Relaxed structures from a DFT study of Si on Ga's site at the threading edge (a-type) dislocation in GaN (P63mc)

They can include metastable forms and reference structures, such as a clean host or a free molecule. Learned potentials proposed many of the starting structures, and made any amorphous part.

The defect in the dipole's cell (Ga339N340Si, net moment 1 μB), relaxed in r2SCAN:
680
Lattice="27.1054 0 -0.0001 1.511 27.6512 -0.0001 0 0 10.3674" pbc="T T T"
Ga 4.12 4.735 -0.001
Ga 7.865 4.755 0
Ga 21.072 9.772 0
Ga 24.164 9.847 0.001
Ga 27.195 10.039 0.001
Ga 22.578 12.563 0.002
Ga 25.593 12.756 0.002
Ga 1.446 13.053 0
Ga 18.04 15.41 -0.001
Ga 24.033 15.428 0.014
Ga 26.987 15.764 0.005
Ga 2.899 15.969 0.003
Ga 9.046 16.012 0.001
Ga 5.97 16.052 0.001
Ga 1.277 18.681 0.003
Ga 10.617 18.746 0
Ga 4.38 18.793 0.002
Ga 7.505 18.814 0.001
Ga 23.442 21.086 0
Ga 15.454 21.312 0.003
Ga 26.623 21.361 0.01
Ga 2.699 21.495 0.003
Ga 9.105 21.545 0
Ga 5.902 21.56 0.001
Ga 21.029 23.646 0.008
Ga 24.558 23.901 0.005
Ga 27.968 24.117 0.002
Ga 4.205 24.251 0
Ga 7.504 24.291 -0.001
Ga 15.931 26.667 -0.001
Ga 26.139 26.659 0.001
Ga 2.446 26.849 0.001
N 22.491 18.074 1.732
N 17.978 9.816 1.943
N 21.077 9.778 1.944
N 24.169 9.856 1.945
N 14.906 9.953 1.945
N 11.878 10.144 1.943
N 27.209 10.051 1.944
N 3.034 10.374 1.924
N 8.942 10.417 1.923
N 5.987 10.649 1.9
N 19.527 12.562 1.933
N 22.574 12.579 1.936
N 16.503 12.702 1.939
N 25.583 12.772 1.941
N 13.509 12.915 1.942
N 1.435 13.065 1.938
N 10.533 13.134 1.937
N 4.437 13.291 1.93
N 7.526 13.312 1.929
N 21.04 15.284 1.908
N 18.046 15.423 1.931
N 24.025 15.459 1.94
N 15.083 15.684 1.939
N 26.973 15.781 1.945
N 12.086 15.879 1.94
N 2.887 15.988 1.941
N 9.057 16.03 1.94
N 5.97 16.067 1.94
N 19.579 18.098 1.902
N 16.692 18.439 1.924
N 25.361 18.499 1.938
N 13.68 18.622 1.941
N 1.285 18.693 1.945
N 4.383 18.8 1.946
N 7.508 18.82 1.946
N 10.619 18.757 1.944
N 18.551 21.155 1.93
N 23.507 21.163 1.941
N 19.52 1.523 1.963
N 16.193 1.582 1.963
N 22.854 1.567 1.964
N 12.815 1.747 1.963
N 26.247 1.723 1.963
N 2.558 1.912 1.966
N 9.418 1.929 1.966
N 5.992 2.091 1.973
N 17.882 4.274 1.958
N 21.162 4.26 1.958
N 24.468 4.331 1.96
N 14.588 4.369 1.959
N 0.726 4.493 1.962
N 11.242 4.536 1.962
N 4.165 4.708 1.971
N 7.816 4.728 1.971
N 19.523 7.007 1.952
N 22.731 7.028 1.953
N 16.324 7.073 1.952
N 25.952 7.141 1.954
N 13.121 7.211 1.954
N 2.09 7.358 1.952
N 9.892 7.413 1.952
N 5.21 7.795 1.95
N 6.779 7.806 1.951
N 15.455 21.309 1.956
N 26.611 21.346 1.965
N 2.695 21.487 1.956
N 9.106 21.541 1.953
N 12.295 21.453 1.952
N 5.902 21.554 1.954
N 21.03 23.617 1.981
N 17.494 23.887 1.964
N 24.566 23.89 1.97
N 14.119 24.071 1.959
N 27.968 24.086 1.963
N 4.203 24.228 1.961
N 10.798 24.218 1.959
N 7.504 24.274 1.96
N 19.348 26.449 1.968
N 22.713 26.448 1.97
N 15.933 26.638 1.964
N 26.14 26.63 1.966
N 2.445 26.817 1.964
N 12.546 26.821 1.962
N 5.83 26.973 1.965
N 9.175 26.974 1.965
Ga 19.899 19.937 2.443
Ga 22.138 19.947 2.373
Ga 21.04 17.082 2.538
Ga 17.849 0.663 2.588
Ga 21.19 0.66 2.59
Ga 14.469 0.826 2.591
Ga 24.582 0.817 2.592
Ga 0.887 1.002 2.593
Ga 11.081 1.008 2.592
Ga 4.306 1.175 2.59
Ga 7.677 1.177 2.59
Ga 16.217 3.432 2.589
Ga 19.519 3.372 2.59
Ga 22.827 3.415 2.59
Ga 12.881 3.588 2.59
Ga 26.182 3.561 2.591
Ga 2.48 3.751 2.596
Ga 9.497 3.771 2.595
Ga 5.993 3.969 2.596
Ga 17.908 6.118 2.59
Ga 21.133 6.102 2.591
Ga 14.687 6.214 2.589
Ga 24.371 6.171 2.591
Ga 0.526 6.329 2.59
Ga 11.449 6.377 2.589
Ga 3.817 6.53 2.591
Ga 8.175 6.554 2.592
Ga 19.518 8.845 2.592
Ga 16.402 8.915 2.592
Ga 22.648 8.865 2.594
Ga 25.756 8.976 2.595
Ga 13.324 9.055 2.593
Ga 1.7 9.183 2.597
Ga 10.291 9.245 2.595
Ga 4.61 9.551 2.589
Ga 7.378 9.569 2.588
Ga 17.979 11.648 2.59
Ga 21.056 11.605 2.591
Ga 24.132 11.686 2.594
Ga 14.944 11.796 2.591
Ga 27.153 11.891 2.594
Ga 11.946 11.996 2.59
Ga 3.008 12.194 2.592
Ga 8.973 12.239 2.591
Ga 5.988 12.404 2.591
Ga 19.511 14.377 2.587
Ga 22.573 14.39 2.595
Ga 16.495 14.536 2.588
Ga 25.589 14.6 2.599
Ga 13.524 14.764 2.588
Ga 1.44 14.896 2.594
Ga 10.529 14.967 2.59
Ga 4.448 15.095 2.594
Ga 7.507 15.117 2.593
Ga 18.052 17.248 2.573
Ga 24.013 17.287 2.558
Ga 15.129 17.533 2.582
Ga 26.936 17.619 2.594
Ga 12.112 17.717 2.589
Ga 2.862 17.81 2.594
Ga 5.952 17.888 2.593
Ga 9.05 17.853 2.591
Ga 16.95 20.263 2.582
Ga 25.111 20.315 2.61
Ga 1.14 20.518 2.597
Ga 13.833 20.454 2.59
Ga 4.317 20.628 2.593
Ga 7.503 20.649 2.591
Ga 10.679 20.588 2.59
Ga 19.14 22.909 2.581
Ga 22.917 22.912 2.592
Ga 15.743 23.125 2.584
Ga 26.331 23.16 2.59
Ga 2.57 23.315 2.59
Ga 12.421 23.283 2.586
Ga 5.866 23.387 2.59
Ga 9.139 23.375 2.589
Ga 21.03 25.525 2.585
Ga 17.591 25.717 2.59
Ga 24.472 25.72 2.592
Ga 14.197 25.901 2.59
Ga 27.889 25.914 2.593
Ga 4.169 26.067 2.591
Ga 7.504 26.116 2.59
Ga 10.831 26.057 2.589
N 17.912 6.123 4.544
N 21.127 6.109 4.544
N 14.711 6.214 4.542
N 24.346 6.177 4.543
N 0.445 6.321 4.54
N 11.534 6.364 4.54
N 3.56 6.49 4.521
N 8.437 6.511 4.521
N 19.516 8.84 4.537
N 16.405 8.905 4.536
N 22.642 8.86 4.537
N 13.342 9.04 4.535
N 25.74 8.966 4.536
N 1.66 9.165 4.532
N 10.333 9.222 4.531
N 4.538 9.537 4.501
N 7.453 9.554 4.501
N 17.971 11.632 4.53
N 21.056 11.594 4.531
N 24.14 11.672 4.532
N 14.939 11.78 4.533
N 27.156 11.88 4.534
N 11.943 11.976 4.534
N 3.003 12.19 4.524
N 8.979 12.232 4.523
N 5.989 12.369 4.511
N 19.505 14.353 4.52
N 22.588 14.371 4.526
N 16.493 14.525 4.527
N 25.588 14.598 4.536
N 13.517 14.745 4.533
N 1.444 14.886 4.533
N 10.522 14.955 4.531
N 4.453 15.079 4.529
N 7.5 15.1 4.528
N 21.055 17.014 4.452
N 18.084 17.245 4.503
N 23.981 17.298 4.487
N 15.148 17.518 4.531
N 26.918 17.609 4.54
N 12.117 17.706 4.536
N 2.856 17.802 4.538
N 9.047 17.845 4.536
N 5.948 17.881 4.537
N 20.247 19.858 4.492
N 21.82 19.859 4.469
N 17.117 20.249 4.536
N 13.89 20.449 4.547
N 4.299 20.631 4.547
N 10.694 20.587 4.545
N 7.5 20.652 4.545
N 9.14 23.387 4.55
N 17.845 0.688 4.557
N 21.194 0.687 4.558
N 14.469 0.85 4.554
N 24.581 0.845 4.556
N 0.885 1.03 4.557
N 11.082 1.031 4.556
N 4.311 1.207 4.561
N 7.673 1.208 4.561
N 16.218 3.449 4.551
N 19.518 3.389 4.551
N 22.826 3.435 4.552
N 12.889 3.603 4.551
N 26.173 3.581 4.552
N 2.467 3.766 4.559
N 9.511 3.782 4.559
N 5.993 4.029 4.572
N 24.944 20.301 4.563
N 28.19 20.516 4.551
N 19.2 22.939 4.551
N 22.859 22.939 4.567
N 15.771 23.133 4.552
N 26.303 23.171 4.557
N 2.559 23.33 4.553
N 12.43 23.295 4.55
N 5.862 23.401 4.551
N 21.03 25.566 4.564
N 17.598 25.737 4.558
N 24.466 25.743 4.561
N 14.201 25.922 4.554
N 27.884 25.94 4.557
N 4.17 26.093 4.556
N 7.503 26.136 4.554
N 10.828 26.08 4.555
Ga 4.884 7.713 5.085
Ga 7.11 7.729 5.086
Ga 19.657 18.096 5.137
Ga 19.519 1.544 5.181
Ga 16.189 1.606 5.181
Ga 22.856 1.594 5.182
Ga 26.243 1.749 5.183
Ga 12.818 1.768 5.181
Ga 2.553 1.935 5.183
Ga 9.424 1.948 5.181
Ga 5.993 2.123 5.179
Ga 17.882 4.287 5.179
Ga 21.16 4.274 5.18
Ga 24.461 4.348 5.179
Ga 14.593 4.382 5.178
Ga 0.707 4.506 5.177
Ga 11.263 4.545 5.176
Ga 4.119 4.734 5.183
Ga 7.865 4.754 5.183
Ga 19.521 7.01 5.18
Ga 22.717 7.032 5.18
Ga 16.335 7.073 5.179
Ga 25.908 7.142 5.179
Ga 13.168 7.208 5.177
Ga 1.943 7.349 5.179
Ga 10.043 7.401 5.178
Ga 17.974 9.807 5.182
Ga 21.073 9.771 5.183
Ga 24.164 9.848 5.185
Ga 14.911 9.943 5.182
Ga 27.193 10.042 5.185
Ga 11.896 10.13 5.182
Ga 3.012 10.373 5.179
Ga 8.969 10.414 5.178
Ga 5.989 10.573 5.167
Ga 19.52 12.546 5.183
Ga 22.579 12.564 5.185
Ga 16.496 12.694 5.181
Ga 25.587 12.764 5.186
Ga 13.502 12.897 5.181
Ga 1.444 13.055 5.184
Ga 10.527 13.123 5.181
Ga 4.452 13.263 5.183
Ga 7.515 13.284 5.182
Ga 21.04 15.268 5.177
Ga 18.052 15.426 5.175
Ga 24.017 15.478 5.177
Ga 15.079 15.667 5.179
Ga 26.983 15.767 5.187
Ga 12.08 15.863 5.183
Ga 2.896 15.972 5.187
Ga 9.047 16.013 5.184
Ga 5.97 16.053 5.185
Ga 22.411 18.129 5.161
Ga 16.735 18.418 5.183
Ga 25.322 18.476 5.192
Ga 13.7 18.605 5.183
Ga 1.271 18.682 5.191
Ga 10.622 18.746 5.185
Ga 4.378 18.794 5.187
Ga 7.506 18.814 5.185
Ga 18.847 21.108 5.157
Ga 23.189 21.106 5.192
Ga 15.563 21.289 5.173
Ga 26.511 21.336 5.181
Ga 12.329 21.45 5.181
Ga 2.662 21.49 5.185
Ga 9.113 21.543 5.183
Ga 5.894 21.559 5.184
Ga 21.029 23.686 5.188
Ga 17.518 23.891 5.184
Ga 24.543 23.899 5.191
Ga 14.134 24.079 5.181
Ga 27.952 24.101 5.186
Ga 4.199 24.245 5.184
Ga 10.802 24.23 5.181
Ga 7.504 24.287 5.183
Ga 19.344 26.482 5.181
Ga 22.716 26.482 5.182
Ga 15.936 26.66 5.183
Ga 26.136 26.657 5.186
Ga 2.442 26.843 5.184
Ga 12.548 26.841 5.182
Ga 5.833 26.996 5.182
Ga 9.172 26.995 5.181
N 19.52 1.522 7.146
N 16.193 1.582 7.147
N 22.853 1.566 7.148
N 12.816 1.746 7.146
N 26.246 1.722 7.147
N 2.558 1.911 7.15
N 9.419 1.928 7.149
N 17.882 4.274 7.142
N 21.162 4.259 7.142
N 24.468 4.331 7.143
N 14.588 4.369 7.143
N 0.726 4.492 7.146
N 11.242 4.535 7.146
N 19.524 7.007 7.136
N 22.731 7.028 7.136
N 16.324 7.073 7.136
N 25.952 7.141 7.138
N 13.122 7.211 7.137
N 2.09 7.358 7.135
N 9.892 7.413 7.135
N 5.21 7.795 7.134
N 6.779 7.806 7.135
N 17.978 9.817 7.128
N 21.077 9.779 7.127
N 24.169 9.857 7.128
N 14.907 9.954 7.128
N 11.878 10.144 7.127
N 27.208 10.052 7.127
N 3.033 10.374 7.108
N 8.942 10.417 7.107
N 5.987 10.649 7.084
N 19.528 12.563 7.119
N 22.574 12.581 7.119
N 16.504 12.705 7.121
N 25.58 12.776 7.125
N 13.51 12.916 7.126
N 1.435 13.066 7.122
N 10.533 13.135 7.12
N 4.437 13.291 7.114
N 7.526 13.313 7.113
N 21.041 15.296 7.11
N 18.049 15.43 7.106
N 24.022 15.483 7.117
N 15.085 15.686 7.123
N 26.975 15.781 7.127
N 12.088 15.88 7.124
N 2.886 15.988 7.125
N 9.058 16.03 7.123
N 5.97 16.067 7.124
N 19.599 18.084 7.051
N 22.473 18.124 7.067
N 16.704 18.442 7.122
N 25.352 18.488 7.136
N 13.685 18.621 7.125
N 1.282 18.693 7.131
N 4.382 18.8 7.13
N 7.509 18.82 7.13
N 10.621 18.757 7.128
N 18.612 21.146 7.073
N 23.397 21.126 7.13
N 15.476 21.307 7.118
N 26.588 21.345 7.123
N 2.687 21.486 7.135
N 9.108 21.54 7.134
N 12.302 21.452 7.131
N 5.9 21.553 7.136
N 17.499 23.878 7.149
N 14.121 24.068 7.141
N 27.964 24.082 7.145
N 4.202 24.227 7.144
N 10.799 24.216 7.142
N 7.504 24.273 7.143
N 15.934 26.636 7.147
N 26.137 26.626 7.15
N 2.444 26.815 7.147
N 12.547 26.82 7.145
N 5.83 26.972 7.149
N 9.175 26.973 7.148
N 5.992 2.091 7.156
N 4.165 4.707 7.154
N 7.816 4.728 7.155
N 21.027 23.617 7.169
N 24.558 23.876 7.156
N 19.349 26.449 7.153
N 22.712 26.446 7.154
Ga 17.85 0.662 7.773
Ga 21.19 0.658 7.774
Ga 14.469 0.825 7.774
Ga 24.581 0.815 7.776
Ga 0.886 1.001 7.777
Ga 11.081 1.007 7.775
Ga 4.306 1.174 7.774
Ga 7.677 1.177 7.773
Ga 16.218 3.432 7.773
Ga 19.519 3.372 7.774
Ga 22.827 3.414 7.774
Ga 12.881 3.588 7.774
Ga 26.181 3.56 7.775
Ga 2.48 3.751 7.779
Ga 9.497 3.771 7.778
Ga 5.993 3.969 7.78
Ga 17.908 6.118 7.774
Ga 21.133 6.102 7.774
Ga 14.687 6.214 7.773
Ga 24.371 6.171 7.774
Ga 0.526 6.329 7.774
Ga 11.449 6.377 7.772
Ga 3.817 6.53 7.775
Ga 8.175 6.554 7.776
Ga 19.519 8.846 7.776
Ga 16.402 8.915 7.776
Ga 22.648 8.865 7.777
Ga 25.756 8.977 7.779
Ga 13.324 9.055 7.777
Ga 1.699 9.184 7.78
Ga 10.292 9.245 7.778
Ga 4.61 9.551 7.773
Ga 7.378 9.569 7.772
Ga 17.979 11.649 7.775
Ga 21.057 11.606 7.775
Ga 24.132 11.686 7.778
Ga 14.945 11.798 7.774
Ga 27.152 11.893 7.776
Ga 11.947 11.996 7.774
Ga 3.008 12.195 7.776
Ga 8.974 12.239 7.774
Ga 5.988 12.405 7.775
Ga 19.508 14.379 7.767
Ga 22.58 14.393 7.769
Ga 16.499 14.539 7.77
Ga 25.585 14.607 7.772
Ga 13.525 14.766 7.772
Ga 1.44 14.896 7.778
Ga 10.53 14.967 7.774
Ga 4.448 15.096 7.778
Ga 7.508 15.117 7.777
Ga 21.049 17.087 7.753
Ga 18.067 17.249 7.767
Ga 24 17.294 7.781
Ga 15.134 17.534 7.772
Ga 26.937 17.616 7.779
Ga 12.115 17.718 7.773
Ga 2.862 17.811 7.779
Ga 5.952 17.888 7.777
Ga 9.051 17.854 7.775
Ga 19.83 19.871 7.766
Ga 16.964 20.275 7.771
Ga 25.096 20.32 7.773
Ga 1.129 20.521 7.772
Ga 13.843 20.456 7.765
Ga 4.314 20.628 7.773
Ga 7.503 20.65 7.772
Ga 10.682 20.588 7.77
Ga 19.145 22.9 7.777
Ga 22.905 22.902 7.789
Ga 15.743 23.123 7.767
Ga 26.329 23.156 7.776
Ga 2.569 23.314 7.773
Ga 12.421 23.283 7.769
Ga 5.866 23.386 7.773
Ga 9.139 23.374 7.772
Ga 21.029 25.523 7.774
Ga 17.592 25.712 7.771
Ga 24.469 25.712 7.775
Ga 14.197 25.9 7.772
Ga 27.888 25.912 7.775
Ga 4.168 26.066 7.774
Ga 7.503 26.115 7.773
Ga 10.831 26.057 7.772
Ga 22.19 19.858 7.9
N 19.607 19.786 9.59
N 17.847 0.683 9.741
N 21.193 0.681 9.742
N 24.581 0.846 9.739
N 14.467 0.854 9.737
N 0.886 1.034 9.74
N 11.08 1.036 9.739
N 4.311 1.21 9.744
N 7.672 1.21 9.744
N 16.219 3.448 9.735
N 19.519 3.387 9.735
N 22.825 3.434 9.735
N 12.888 3.605 9.735
N 26.173 3.582 9.736
N 2.467 3.768 9.743
N 9.511 3.784 9.743
N 17.913 6.122 9.727
N 21.126 6.108 9.728
N 14.712 6.215 9.726
N 24.346 6.177 9.727
N 0.445 6.321 9.724
N 11.534 6.364 9.723
N 3.56 6.49 9.704
N 8.437 6.511 9.704
N 19.516 8.841 9.72
N 16.407 8.906 9.72
N 22.642 8.861 9.721
N 13.341 9.038 9.719
N 25.74 8.966 9.719
N 1.662 9.163 9.715
N 10.333 9.222 9.715
N 4.538 9.536 9.685
N 7.453 9.553 9.685
N 17.977 11.64 9.715
N 21.056 11.595 9.714
N 24.139 11.673 9.717
N 14.937 11.776 9.716
N 27.16 11.875 9.717
N 11.942 11.974 9.717
N 3.005 12.188 9.707
N 8.979 12.231 9.706
N 5.99 12.368 9.695
N 19.52 14.377 9.701
N 22.589 14.371 9.701
N 16.487 14.512 9.708
N 25.6 14.588 9.712
N 13.514 14.741 9.716
N 1.448 14.883 9.717
N 10.521 14.953 9.715
N 4.455 15.077 9.712
N 7.5 15.099 9.711
N 21.167 17.113 9.721
N 18.082 17.204 9.694
N 15.137 17.51 9.715
N 26.916 17.6 9.722
N 12.11 17.702 9.72
N 2.859 17.798 9.721
N 9.044 17.842 9.72
N 5.949 17.879 9.72
N 16.916 20.276 9.719
N 25.166 20.336 9.716
N 1.153 20.519 9.728
N 13.823 20.452 9.722
N 4.32 20.63 9.727
N 10.673 20.587 9.725
N 7.5 20.651 9.727
N 19.155 22.94 9.746
N 15.742 23.148 9.738
N 26.333 23.188 9.744
N 2.571 23.335 9.737
N 12.418 23.3 9.734
N 5.865 23.403 9.734
N 9.136 23.389 9.733
N 17.59 25.749 9.738
N 24.469 25.742 9.742
N 14.194 25.933 9.736
N 27.891 25.951 9.739
N 4.173 26.097 9.739
N 7.503 26.139 9.738
N 10.825 26.085 9.738
N 5.993 4.03 9.755
N 23.945 17.266 9.752
N 22.462 19.634 9.758
N 22.894 22.899 9.757
N 21.033 25.541 9.752
Ga 4.884 7.712 10.269
Ga 7.11 7.729 10.27
Si 22.503 18.075 10.337
Ga 16.727 18.423 10.345
Ga 19.52 1.542 10.364
Ga 16.19 1.605 10.364
Ga 22.855 1.593 10.365
Ga 12.817 1.771 10.365
Ga 26.244 1.75 10.366
Ga 2.554 1.938 10.366
Ga 9.423 1.951 10.365
Ga 5.993 2.125 10.363
Ga 17.882 4.287 10.363
Ga 21.16 4.274 10.364
Ga 24.461 4.348 10.363
Ga 14.594 4.382 10.361
Ga 0.707 4.506 10.361
Ga 11.262 4.545 10.359
Ga 19.521 7.011 10.364
Ga 22.717 7.032 10.364
Ga 16.336 7.074 10.362
Ga 25.907 7.141 10.363
Ga 13.168 7.207 10.36
Ga 1.944 7.348 10.363
Ga 10.043 7.401 10.362
Ga 17.977 9.811 10.366
Ga 14.91 9.94 10.366
Ga 11.896 10.129 10.365
Ga 3.012 10.372 10.363
Ga 8.969 10.414 10.361
Ga 5.99 10.572 10.35
Ga 19.526 12.559 10.365
Ga 16.493 12.687 10.365
Ga 13.501 12.895 10.364
Ga 10.527 13.122 10.365
Ga 4.453 13.262 10.366
Ga 7.515 13.283 10.365
Ga 21.057 15.284 10.361
Ga 15.077 15.663 10.361
Ga 12.079 15.861 10.366
Ga 19.634 18.109 10.358
Ga 25.341 18.507 10.363
Ga 13.691 18.606 10.364
Ga 18.623 21.136 10.353
Ga 12.293 21.455 10.366
Ga 17.496 23.91 10.366
Ga 14.119 24.094 10.365
Ga 10.796 24.236 10.365
Ga 19.345 26.474 10.364
Ga 22.716 26.473 10.366
Ga 12.544 26.848 10.366
Ga 5.834 26.999 10.366
Ga 9.171 26.998 10.365
